Relaxed structures: Fd-3m La2Zr2O7(110) on Pnma YF3(010)

1 cell of La2Zr2O7(110) on 3 of YF3(010), with [1-10] along [101]; the film is strained by +2.3% and −1.4% in the plane and −0.1% along its normal. The learned potential PET-MAD placed the film on the substrate, for up to three pairs of terminations. DFT then relaxed up to 6 Å on each side of the interface, with the rest of the substrate held and the rest of the film rigid, and the same atoms of each slab alone.

The interface (108 F, 20 La, 70 O, 36 Y and 20 Zr atoms), relaxed in r2SCAN+rVV10:
254
Lattice="4.3396 6.3697 0 -8.6792 6.3697 0 0 0 53.76" pbc="T T F"
F -0.599 1.006 6.857
F -1.571 4.191 6.857
F 2.769 4.191 6.857
F -4.939 7.376 6.857
F -0.599 7.376 6.857
F -1.571 10.561 6.857
Y -1.828 2.375 8.126
F -3.891 3.318 8.082
F 0.448 3.318 8.082
Y -4.68 5.559 8.125
Y -0.341 5.559 8.125
F -6.954 6.501 8.082
F -2.614 6.501 8.082
F 1.725 6.501 8.082
Y -6.168 8.745 8.126
Y -1.828 8.745 8.126
F -3.891 9.688 8.082
Y -4.68 11.929 8.125
F -0.55 1.052 9.442
F -1.62 4.237 9.444
F 2.72 4.237 9.444
F -4.889 7.422 9.442
F -0.55 7.422 9.442
F -1.62 10.607 9.444
F -2.689 2.14 10.277
F -3.819 5.327 10.277
F 0.52 5.327 10.277
F -7.028 8.51 10.277
F -2.689 8.51 10.277
F -3.819 11.697 10.277
Y 0.273 0.836 11.569
F -0.369 3.051 11.578
Y -2.446 4.021 11.569
Y 1.893 4.021 11.569
F -6.138 6.234 11.578
F -1.799 6.234 11.578
F 2.541 6.234 11.578
Y -4.067 7.206 11.569
Y 0.272 7.206 11.569
F -4.709 9.421 11.578
F -0.369 9.421 11.578
Y -2.447 10.391 11.569
F -2.68 2.127 12.857
F -3.829 5.311 12.857
F 0.511 5.311 12.857
F -7.02 8.496 12.857
F -2.68 8.496 12.857
F -3.829 11.681 12.857
F -0.511 1.058 13.72
F -1.659 4.243 13.72
F 2.68 4.243 13.72
F -4.85 7.428 13.72
F -0.511 7.428 13.72
F -1.659 10.613 13.72
Y -1.898 2.351 14.997
F -3.97 3.319 14.997
F 0.369 3.319 14.997
Y -4.611 5.535 14.997
Y -0.272 5.535 14.997
F -6.879 6.504 14.997
F -2.539 6.504 14.997
F 1.801 6.504 14.997
Y -6.238 8.72 14.997
Y -1.898 8.72 14.997
F -3.97 9.689 14.997
Y -4.611 11.905 14.997
F -0.511 1.058 16.275
F -1.659 4.243 16.275
F 2.68 4.243 16.275
F -4.85 7.428 16.275
F -0.511 7.428 16.275
F -1.659 10.613 16.275
F -2.68 2.127 17.137
F -3.829 5.311 17.137
F 0.511 5.311 17.137
F -7.02 8.496 17.137
F -2.68 8.496 17.137
F -3.829 11.681 17.137
Y 0.272 0.834 18.415
F -0.369 3.051 18.415
Y -2.441 4.019 18.415
Y 1.898 4.019 18.415
F -6.14 6.235 18.415
F -1.801 6.235 18.415
F 2.539 6.235 18.415
Y -4.068 7.204 18.415
Y 0.272 7.204 18.415
F -4.709 9.42 18.415
F -0.369 9.42 18.415
Y -2.441 10.389 18.415
F -2.68 2.127 19.692
F -3.829 5.311 19.692
F 0.511 5.311 19.692
F -7.02 8.496 19.692
F -2.68 8.496 19.692
F -3.829 11.681 19.692
F -0.511 1.058 20.555
F -1.659 4.243 20.555
F 2.68 4.243 20.555
F -4.85 7.428 20.555
F -0.511 7.428 20.555
F -1.659 10.613 20.555
F 0.392 3.306 21.834
F -3.942 3.365 21.85
Y -0.261 5.504 21.796
F -2.539 6.471 21.839
F 1.827 6.542 21.812
Y -6.222 8.718 21.836
Y -1.957 8.704 21.772
Y -4.626 11.961 21.835
Y -1.902 2.377 21.926
Y -4.611 5.521 21.901
F -6.87 6.508 21.904
F -3.994 9.693 21.874
F -0.468 7.497 22.912
F 2.631 4.295 23.002
F -4.804 7.453 23.136
F -1.743 10.504 23.084
F -0.482 1.109 23.193
F -1.544 4.214 23.227
F 0.58 5.54 23.898
F -3.797 5.291 24.037
F -3.986 11.647 24.037
F -2.776 2.181 24.107
F -2.513 8.261 24.075
F -6.943 8.602 24.093
F -6.147 5.995 24.885
Y -0.265 7.377 25.035
Y 2.007 4.272 25.146
F -4.715 9.432 25.149
Y -2.63 10.283 25.201
F -0.551 9.592 25.309
Y -4.238 7.124 25.409
Y -8.064 7.198 25.416
F -1.979 6.12 25.543
F 2.88 6.315 25.52
F -0.064 3.27 25.605
Y -2.63 3.954 25.62
F 0.469 5.743 26.278
F 1.044 8.302 26.526
F -2.81 8.489 26.572
F -4.089 5.3 26.688
F -6.053 7.603 26.674
F -3.455 11.648 26.749
O 2.172 4.085 27.315
O 0.021 1.424 27.451
O -1.825 3.705 27.765
Zr 0.278 3.533 27.939
La 2.173 6.669 27.894
O 0.28 5.391 28.817
La -7.152 6.594 29.079
O 0.765 8.121 29.357
Zr -2.9 3.781 29.618
O 3.55 6.011 29.636
O -5.216 7.654 29.649
La -5.055 9.925 29.612
O -2.714 10.595 29.585
O 0.988 2.843 29.654
O -2.517 5.793 29.702
Zr -0.746 6.773 29.905
O -1.659 3.19 31.009
O -4.263 4.216 31.063
O -1.719 7.958 31.249
O 0.173 5.9 31.43
La -4.112 6.848 31.446
Zr -1.943 10.099 31.438
Zr 0.348 3.65 31.55
La 2.645 6.781 31.619
O 2.295 4.211 31.795
O -3.899 9.521 31.833
O -6.443 5.764 31.876
O 0.359 1.708 32.102
La -2.958 3.68 33.433
O -0.407 4.191 33.433
O 3.931 5.771 33.431
O -2.965 6.046 33.433
Zr -7.297 6.865 33.432
La -0.788 6.866 33.433
O 1.388 7.682 33.434
O -5.505 7.955 33.436
O -1.17 9.54 33.434
Zr -5.128 10.049 33.433
O 0.482 1.576 35.013
O 2.287 4.206 35.015
O -6.399 5.783 35.01
O -3.866 9.523 35.018
Zr 0.297 3.679 35.337
La -4.043 6.864 35.338
La 2.467 6.864 35.337
Zr -1.876 10.05 35.338
O -1.696 3.155 35.66
O -4.223 4.199 35.662
O 0.111 5.784 35.663
O -1.689 7.945 35.663
O 1 3.17 37.243
Zr -2.958 3.679 37.242
O -2.579 5.771 37.24
O 3.545 6.046 37.242
La -7.298 6.866 37.242
Zr -0.788 6.865 37.241
O -5.121 7.682 37.243
O 1.005 7.955 37.245
La -5.128 10.05 37.242
O -2.576 10.561 37.242
O -1.696 3.154 38.827
O -4.222 4.206 38.824
O 0.11 5.783 38.819
O -1.688 7.945 38.822
Zr 0.294 3.68 39.147
La -4.042 6.864 39.146
La 2.467 6.864 39.147
Zr -1.873 10.049 39.147
O 0.481 1.576 39.472
O 2.286 4.199 39.471
O -6.399 5.784 39.472
O -3.865 9.525 39.469
O 3.931 5.771 41.049
La -2.958 3.68 41.051
O -0.407 4.191 41.051
O -2.965 6.046 41.051
Zr -7.297 6.865 41.05
La -0.788 6.866 41.051
O 1.388 7.682 41.052
O -5.505 7.955 41.054
O -1.17 9.54 41.052
Zr -5.128 10.049 41.052
O 0.467 1.569 42.603
O 2.288 4.242 42.622
O -6.387 5.773 42.568
O -3.859 9.529 42.598
Zr 0.36 3.615 42.862
La 2.561 6.785 42.862
La -4.048 6.851 43.101
Zr -1.932 10.105 43.081
O -1.669 3.099 43.247
O 0.143 5.771 43.209
O -4.251 4.169 43.394
O -1.695 7.971 43.411
Zr -0.726 6.674 44.734
O 0.995 3.168 44.774
Zr -2.787 3.637 44.774
O -2.496 5.675 44.786
O -5.233 7.781 44.785
O -2.806 10.777 44.848
O 3.363 6.192 44.896
La -7.3 6.863 44.948
La -5.095 10.07 44.898
O 0.875 8.017 45.021
O 0.075 5.72 46.348
O -1.661 3.263 46.411
Zr 0.438 3.56 46.605
La 2.28 6.893 46.697
O 0.404 1.524 46.912
O 2.319 4.348 46.929

The strained slab of Fd-3m La2Zr2O7(110) alone (20 La, 70 O and 20 Zr atoms), relaxed in r2SCAN+rVV10:
110
Lattice="4.3396 6.3697 0 -8.6792 6.3697 0 0 0 33.6" pbc="T T F"
O 0.407 1.533 7.137
O 2.327 4.374 7.117
La 2.31 6.863 7.343
Zr 0.454 3.557 7.432
O -1.644 3.286 7.63
O 0.09 5.741 7.68
O 0.916 8.008 9.029
La -7.27 6.858 9.099
La -5.072 10.074 9.15
O 3.416 6.163 9.153
O -5.194 7.778 9.229
O -2.764 10.774 9.187
O 1.019 3.178 9.26
Zr -2.774 3.641 9.266
O -2.48 5.685 9.254
Zr -0.713 6.68 9.302
O -1.67 7.981 10.625
O -4.224 4.176 10.658
O -1.648 3.096 10.788
O 0.17 5.778 10.822
La -4.03 6.867 10.951
Zr -1.904 10.108 10.959
Zr 0.38 3.623 11.178
La 2.567 6.808 11.163
O 0.494 1.578 11.435
O 2.311 4.235 11.416
O -3.84 9.53 11.431
O -6.363 5.788 11.453
La -2.937 3.684 12.991
O -0.385 4.196 12.991
O -2.943 6.05 12.991
Zr -7.276 6.869 12.99
La -0.767 6.87 12.991
O 1.41 7.686 12.992
O -5.483 7.96 12.995
O -1.148 9.544 12.992
Zr -5.106 10.053 12.992
O -4.727 12.146 12.989
O 0.503 1.58 14.571
O 2.309 4.211 14.573
O -6.378 5.787 14.569
O -3.844 9.528 14.576
Zr 0.319 3.684 14.896
La -4.021 6.869 14.896
La 2.489 6.869 14.895
Zr -1.854 10.054 14.896
O -1.674 3.16 15.219
O -4.202 4.204 15.22
O 0.132 5.788 15.221
O -1.667 7.95 15.221
O 1.022 3.174 16.801
Zr -2.937 3.683 16.801
O -2.557 5.776 16.798
O 3.566 6.05 16.8
La -7.276 6.87 16.8
Zr -0.766 6.869 16.799
O -5.099 7.686 16.801
O 1.027 7.96 16.804
La -5.107 10.054 16.8
O -2.555 10.566 16.8
O -1.674 3.158 18.385
O -4.2 4.211 18.383
O 0.132 5.787 18.378
O -1.667 7.95 18.38
Zr 0.316 3.684 18.705
La -4.02 6.869 18.704
La 2.488 6.869 18.705
Zr -1.851 10.053 18.705
O 0.503 1.58 19.03
O 2.308 4.204 19.029
O -6.377 5.788 19.03
O -3.844 9.529 19.028
La -2.937 3.684 20.609
O -0.385 4.196 20.609
O -2.943 6.05 20.61
Zr -7.276 6.869 20.608
La -0.767 6.87 20.61
O 1.41 7.686 20.61
O -5.483 7.96 20.613
O -1.148 9.544 20.61
Zr -5.106 10.053 20.61
O -4.727 12.146 20.607
O -6.365 5.777 22.126
O 0.488 1.573 22.161
O 2.31 4.246 22.18
O -3.837 9.533 22.156
Zr 0.382 3.619 22.42
La 2.583 6.789 22.421
Zr -1.91 10.11 22.639
La -4.026 6.856 22.659
O -1.647 3.103 22.805
O 0.164 5.776 22.767
O -4.23 4.174 22.952
O -1.673 7.975 22.97
O 1.017 3.172 24.332
Zr -2.766 3.642 24.332
O -2.474 5.68 24.344
Zr -0.704 6.679 24.292
O -5.211 7.786 24.343
O -2.784 10.782 24.406
O 3.385 6.196 24.454
La -7.278 6.867 24.506
La -5.074 10.075 24.456
O 0.897 8.021 24.579
O 0.097 5.724 25.906
O -1.64 3.268 25.969
Zr 0.459 3.564 26.163
La 2.301 6.898 26.255
O 0.426 1.529 26.471
O 2.34 4.353 26.487
